Relaxed surfaces of MoMg3N4 (I-42m)

Miller indices refer to the conventional cell with roughly a = 4.7 Å, c = 9.5 Å. A slab's termination, or an adsorbate's site, needn't be the most stable one. Unless it was free, the lattice is the bulk crystal's, which may come from another functional.

A (112) slab (12 Mg, 4 Mo and 16 N atoms), relaxed in r2SCAN with the first 12 atoms held:
32
Lattice="5.7024 0 0 0 6.6667 0 0 0 25.1839" pbc="T T F"
Mo 1.805 0 10.622
Mg 4.657 1.667 10.622
Mg 1.805 3.333 10.622
Mg 4.657 5 10.622
N 1.787 0 12.485
N 4.688 1.812 12.699
N 1.618 3.333 12.72
N 4.688 4.855 12.699
Mg 5.559 0 13.327
Mg 2.708 1.667 13.327
Mo 5.559 3.333 13.327
Mg 2.708 5 13.327
N 2.99 1.79 7.363
N 5.597 3.333 7.423
N 2.99 4.876 7.363
Mg 1.106 1.896 7.947
Mo 3.839 3.333 7.913
Mg 1.106 4.771 7.947
Mg 3.515 0 7.982
N 3.738 3.333 9.829
N 3.567 0 10.048
N 0.931 1.51 9.961
N 0.931 5.157 9.961
N 5.553 3.333 15.22
N 5.451 0 15.379
N 2.706 1.604 15.411
N 2.706 5.062 15.411
Mg 3.594 3.333 15.833
Mg 0.776 1.619 15.858
Mg 0.776 5.047 15.858
Mo 3.627 0 16.035
N 3.673 0 17.72

A (110) slab (12 Mg, 4 Mo and 16 N atoms), relaxed in r2SCAN:
32
Lattice="5.7024 0 0 -1.8053 5.4091 0 0 0 27.9135" pbc="T T F"
N -1.318 4.925 7.371
Mg 0.16 3.861 8.031
Mo 5.453 0.047 8.833
N 0.026 1.978 8.897
N 1.904 4.583 8.898
Mg 2.01 2.527 9.235
N -1.029 4.718 10.299
Mg 4.801 2.66 10.62
Mg 0.964 5.248 10.62
N 2.891 1.893 10.907
Mg 3.853 5.31 12.174
N 0.178 1.995 12.295
N 1.936 4.435 12.295
Mo 1.939 2.58 12.366
N 2.777 1.976 13.912
Mg 4.77 2.594 13.957
N -0.977 4.681 14.001
Mg 1.016 5.299 13.957
Mo 3.887 5.285 15.548
N -0.012 1.731 15.618
N 2.127 4.7 15.618
Mg 1.904 2.605 15.74
N -0.863 4.598 17.007
Mg 4.717 2.544 17.293
Mg 1.047 5.364 17.294
N 2.725 2.013 17.614
Mg -1.744 5.231 18.678
N -0.045 1.878 19.016
N 1.974 4.682 19.016
Mo 1.699 2.752 19.081
Mg 3.914 1.156 19.883
N 2.436 2.22 20.542

A (101) slab (18 Mg, 6 Mo and 24 N atoms), relaxed in r2SCAN with the first 18 atoms held:
48
Lattice="5.7024 0 0 -1.8053 8.5851 0 0 0 27.1813" pbc="T T F"
Mg 3.754 3.473 11.49
Mg 0 7.766 11.49
N 0.934 0.983 12.144
N 2.882 5.276 12.144
Mg 4.657 0.475 12.541
Mg 0.903 4.767 12.541
N 3.566 2.151 13.12
N -0.188 6.444 13.12
Mo 1.805 1.769 13.591
Mo 3.754 6.062 13.591
N 0.934 3.346 14.062
N 2.882 7.639 14.062
Mg 4.657 3.063 14.641
Mg 0.903 7.356 14.641
N 1.787 0.596 15.037
N 3.736 4.888 15.037
Mg 5.559 0.065 15.691
Mg 1.805 4.358 15.691
Mg 1.779 6.896 7.575
N 2.947 0.098 7.866
N -0.859 4.571 7.968
Mg 3.056 3.892 8.484
Mg -0.71 8.379 8.577
N 1.869 5.471 8.868
N -0.178 1.222 9.008
Mo 3.795 0.883 9.359
Mo 0.013 5.186 9.361
N -0.844 6.815 9.841
N 2.878 2.449 9.862
Mg 0.892 2.23 10.446
Mg 2.894 6.48 10.443
N -0.05 4.02 10.83
N 1.921 8.282 10.817
N 4.688 1.847 16.346
N 0.955 6.146 16.374
Mg -1.054 5.725 16.714
Mg 2.733 1.344 16.775
N 1.641 3.046 17.289
N 3.548 7.369 17.357
Mo -0.154 2.697 17.782
Mo 1.775 6.957 17.858
N 0.804 8.428 18.224
N 4.606 4.321 18.269
Mg 2.686 4.073 18.642
Mg -1.144 8.53 18.659
N -0.098 1.677 19.205
N 1.8 5.753 19.326
Mg 0.007 5.131 19.62

A (213) slab (18 Mg, 6 Mo and 24 N atoms), relaxed in r2SCAN with the first 20 atoms held:
48
Lattice="5.7024 0 0 1.9485 10.3594 0 0 0 26.0836" pbc="T T F"
Mg 1.805 1.806 10.904
N 3.566 5.182 11.189
Mg 4.657 3.414 11.339
N 6.636 6.656 11.565
Mo 1.805 5.023 11.774
N 3.736 8.461 11.832
Mg 4.657 6.632 12.209
N 6.636 10.154 12.511
Mg 1.805 8.241 12.645
N 1.618 1.258 12.929
Mg 4.657 9.85 13.08
N 4.688 2.732 13.306
Mo 5.559 1.1 13.515
N 1.787 4.537 13.572
Mg 2.708 2.708 13.95
N 4.688 6.23 14.252
Mg 5.559 4.317 14.385
N 1.618 7.693 14.67
Mg 2.708 5.926 14.82
N 4.688 9.168 15.046
N 2.879 1.324 7.388
N 5.608 2.464 7.804
Mg 1.038 0.833 7.872
N 3.025 4.195 8.131
Mo 3.831 2.512 8.282
Mg 1.157 3.729 8.618
N 2.964 7.617 9.048
Mg 3.519 5.737 9.189
N 5.55 9.077 9.559
Mg 6.808 7.607 9.729
N 0.937 0.207 9.831
Mo 3.805 8.941 10.005
N 3.709 2.055 10.181
Mg 4.642 0.275 10.357
N 0.936 3.756 10.739
Mo 5.563 7.52 15.269
N 5.557 0.598 15.375
Mg 2.711 9.178 15.444
Mg 3.616 0.433 15.911
N 2.713 2.194 16.011
Mg 0.77 2.09 16.406
N 5.445 3.787 16.397
N 2.706 5.301 16.818
Mo 3.631 3.582 17.02
N 5.552 7.041 17.052
Mg 6.488 5.246 17.259
Mg 3.75 6.654 17.752
N 3.689 3.182 18.661
